Relaxed point defects in Y2SiGe (P21/m)

Each is one defect in a periodic cell, named by the atoms that it adds and removes. Nearby atoms may have rearranged, and its site needn't be the most stable one. Unless it was free, the lattice is the bulk crystal's, which may come from another functional.

One Y vacancy (Ge12Si12Y23), relaxed in r2SCAN:
47
Lattice="5.7334 -7.7924 0.0083 -2.5365 -7.7924 7.953 -11.4668 -7.7924 -0.0166" pbc="T T T"
Y 1.466 -8.769 0.541
Y -4.259 -4.869 0.544
Y 1.473 -4.863 0.545
Y -4.274 -12.682 0.558
Y -4.25 -8.775 0.553
Y -10.009 -8.747 0.55
Si -7.033 -12.692 1.691
Si -1.287 -12.672 1.672
Si -7.011 -8.76 1.661
Si -1.266 -8.767 1.672
Si 4.418 -8.751 1.717
Si -1.283 -4.856 1.675
Ge -8.573 -14.613 2.267
Ge -2.803 -14.613 2.278
Ge -8.611 -10.696 2.293
Ge -2.875 -10.746 2.31
Ge 2.87 -10.706 2.304
Ge -2.852 -6.818 2.314
Y -11.367 -10.726 3.399
Y -5.653 -10.71 3.405
Y 0.094 -10.713 3.416
Y -5.627 -6.813 3.41
Y 0.111 -6.821 3.407
Y -8.299 -16.532 4.508
Y -2.67 -16.536 4.537
Y -8.306 -12.701 4.5
Y -2.663 -12.676 4.537
Y -2.634 -8.767 4.536
Y 3.101 -12.664 4.553
Ge -5.452 -16.533 5.625
Ge -11.133 -12.661 5.632
Ge -5.46 -12.694 5.621
Ge 0.316 -12.654 5.647
Ge -5.424 -8.774 5.636
Ge 0.333 -8.764 5.65
Si -6.974 -18.508 6.29
Si -12.726 -14.613 6.271
Si -6.964 -14.613 6.296
Si -1.283 -14.609 6.269
Si -6.988 -10.72 6.27
Si -1.255 -10.71 6.281
Y -9.745 -18.506 7.401
Y -4.016 -18.508 7.404
Y -9.727 -14.611 7.383
Y -4.013 -14.611 7.442
Y 1.695 -14.61 7.381
Y -4.019 -10.713 7.401

One Ge vacancy (Ge11Si12Y24), relaxed in r2SCAN:
47
Lattice="5.7334 -7.7924 0.0083 -2.5365 -7.7924 7.953 -11.4668 -7.7924 -0.0166" pbc="T T T"
Y -4.27 -8.765 0.547
Y 1.477 -8.74 0.528
Y -4.27 -4.862 0.537
Y 1.474 -4.875 0.53
Y -4.231 -12.668 0.578
Y -9.974 -8.817 0.553
Si -6.999 -12.713 1.667
Si -1.316 -12.634 1.683
Si -7.057 -8.802 1.674
Si 4.444 -8.783 1.69
Si -1.27 -8.712 1.66
Si -1.298 -4.861 1.673
Ge -8.592 -14.624 2.295
Ge -8.592 -10.75 2.292
Ge -2.85 -10.689 2.303
Ge 2.88 -10.711 2.308
Ge -2.862 -6.802 2.309
Y -5.674 -14.628 3.429
Y -11.366 -10.714 3.401
Y -5.639 -10.732 3.376
Y 0.09 -10.703 3.388
Y -5.68 -6.817 3.361
Y 0.102 -6.812 3.415
Y -8.372 -16.572 4.549
Y -2.639 -16.596 4.503
Y -8.372 -12.66 4.544
Y -2.642 -12.629 4.51
Y -2.631 -8.763 4.545
Y 3.108 -12.663 4.557
Ge -5.414 -16.566 5.647
Ge -5.418 -12.655 5.631
Ge 0.325 -12.669 5.636
Ge -5.414 -8.764 5.625
Ge -11.138 -12.667 5.652
Ge 0.326 -8.769 5.656
Si -1.268 -14.613 6.216
Si -6.988 -18.524 6.294
Si -12.693 -14.617 6.317
Si -6.999 -14.612 6.279
Si -6.997 -10.705 6.266
Si -1.266 -10.72 6.284
Y -9.736 -18.533 7.417
Y -4.002 -18.493 7.428
Y -4.01 -14.596 7.386
Y 1.735 -14.623 7.414
Y -4.013 -10.71 7.399
Y -9.749 -14.619 7.452

One Si vacancy (Ge12Si11Y24), relaxed in r2SCAN:
47
Lattice="5.7334 -7.7924 0.0083 -2.5365 -7.7924 7.953 -11.4668 -7.7924 -0.0166" pbc="T T T"
Y -4.265 -12.658 0.546
Y -9.998 -8.779 0.544
Y -4.265 -8.813 0.503
Y 1.48 -8.763 0.548
Y -4.268 -4.828 0.51
Y 1.484 -4.868 0.552
Si -7.009 -12.665 1.684
Si -1.287 -12.656 1.661
Si -7.016 -8.774 1.669
Si -1.283 -8.765 1.657
Si 4.457 -8.765 1.688
Si -1.276 -4.877 1.66
Ge -2.874 -6.821 2.235
Ge -2.867 -14.611 2.312
Ge -8.593 -10.727 2.317
Ge -2.866 -10.708 2.297
Ge 2.864 -10.72 2.315
Ge -8.565 -14.614 2.356
Y -11.361 -10.735 3.414
Y -5.626 -10.702 3.428
Y 0.094 -10.712 3.403
Y -5.635 -6.805 3.38
Y 0.105 -6.829 3.408
Y -5.626 -14.617 3.451
Y -2.649 -12.651 4.546
Y 3.099 -12.666 4.536
Y -2.632 -8.745 4.526
Y -8.356 -16.619 4.555
Y -2.647 -16.559 4.555
Y -8.344 -12.652 4.573
Ge -11.133 -12.71 5.634
Ge 0.31 -12.655 5.647
Ge -5.401 -8.712 5.63
Ge -5.461 -16.581 5.656
Ge -5.452 -12.641 5.658
Ge 0.314 -8.782 5.657
Si -6.986 -18.536 6.268
Si -12.722 -14.623 6.263
Si -1.248 -14.595 6.286
Si -6.974 -10.691 6.274
Si -1.25 -10.711 6.278
Y -9.742 -18.507 7.405
Y -4.015 -18.521 7.379
Y -9.808 -14.627 7.431
Y -4.028 -14.609 7.366
Y 1.727 -14.603 7.42
Y -4.02 -10.703 7.385
